Relaxed structures: P6422 TaSi2(0001) on Fm-3m Pt(111)

1 cell of TaSi2(0001) on 3 of Pt(111), with [2-1-10] along [1-21]; the film is strained by +1.1% and +1.1% in the plane and −0.3% along its normal. The learned potential PET-MAD placed the film on the substrate, for up to three pairs of terminations. DFT then relaxed up to 6 Å on each side of the interface, with the rest of the substrate held and the rest of the film rigid, and the same atoms of each slab alone.

The interface (18 Pt, 12 Si and 6 Ta atoms), relaxed in r2SCAN+rVV10:
36
Lattice="0 4.8199 0 -4.1741 -2.4099 0 0 0 38.4" pbc="T T F"
Pt -2.781 -1.602 7.022
Pt -4.172 0.808 7.022
Pt -1.389 0.808 7.022
Pt -4.173 -0.803 9.313
Pt -1.391 -0.803 9.313
Pt -2.782 1.607 9.313
Pt -2.783 0 11.565
Pt 0 0 11.565
Pt -1.391 2.41 11.565
Pt -4.155 0.802 13.801
Pt -1.363 0.807 13.82
Pt -2.76 3.222 13.819
Pt -4.147 -0.787 16.107
Pt -1.339 -0.752 16.087
Pt -2.779 1.652 16.067
Pt -2.75 0.093 18.329
Pt -1.405 2.494 18.329
Pt -4.161 -2.319 18.777
Si -1.518 0.041 20.542
Si -2.64 2.627 20.54
Ta -4.171 0.125 20.602
Si -3.531 -1.158 22.747
Ta -2.079 1.33 22.72
Si -0.627 3.819 22.745
Ta -2.079 -1.079 24.906
Si -0.652 1.273 24.917
Si -3.506 1.388 24.917
Ta -4.166 0.126 27.099
Si -1.325 0.123 27.097
Si -2.833 2.54 27.095
Si -3.504 -1.136 29.252
Ta -2.079 1.332 29.258
Si -0.649 3.799 29.254
Ta -2.077 -1.075 31.335
Si -3.527 1.318 31.45
Si -0.631 1.359 31.444

The strained slab of P6422 TaSi2(0001) alone (12 Si and 6 Ta atoms), relaxed in r2SCAN+rVV10:
18
Lattice="0 4.8199 0 -4.1741 -2.4099 0 0 0 24" pbc="T T F"
Si -1.485 0.116 6.454
Si -2.68 2.557 6.455
Ta -4.169 0.132 6.621
Si -3.518 -1.155 8.696
Ta -2.084 1.335 8.74
Si -0.649 3.826 8.696
Ta -2.083 -1.074 10.892
Si -0.647 1.284 10.894
Si -3.52 1.388 10.894
Ta -4.171 0.13 13.086
Si -1.329 0.128 13.084
Si -2.838 2.545 13.082
Si -3.509 -1.131 15.239
Ta -2.083 1.337 15.245
Si -0.654 3.804 15.241
Ta -2.081 -1.07 17.323
Si -3.532 1.323 17.437
Si -0.636 1.363 17.432
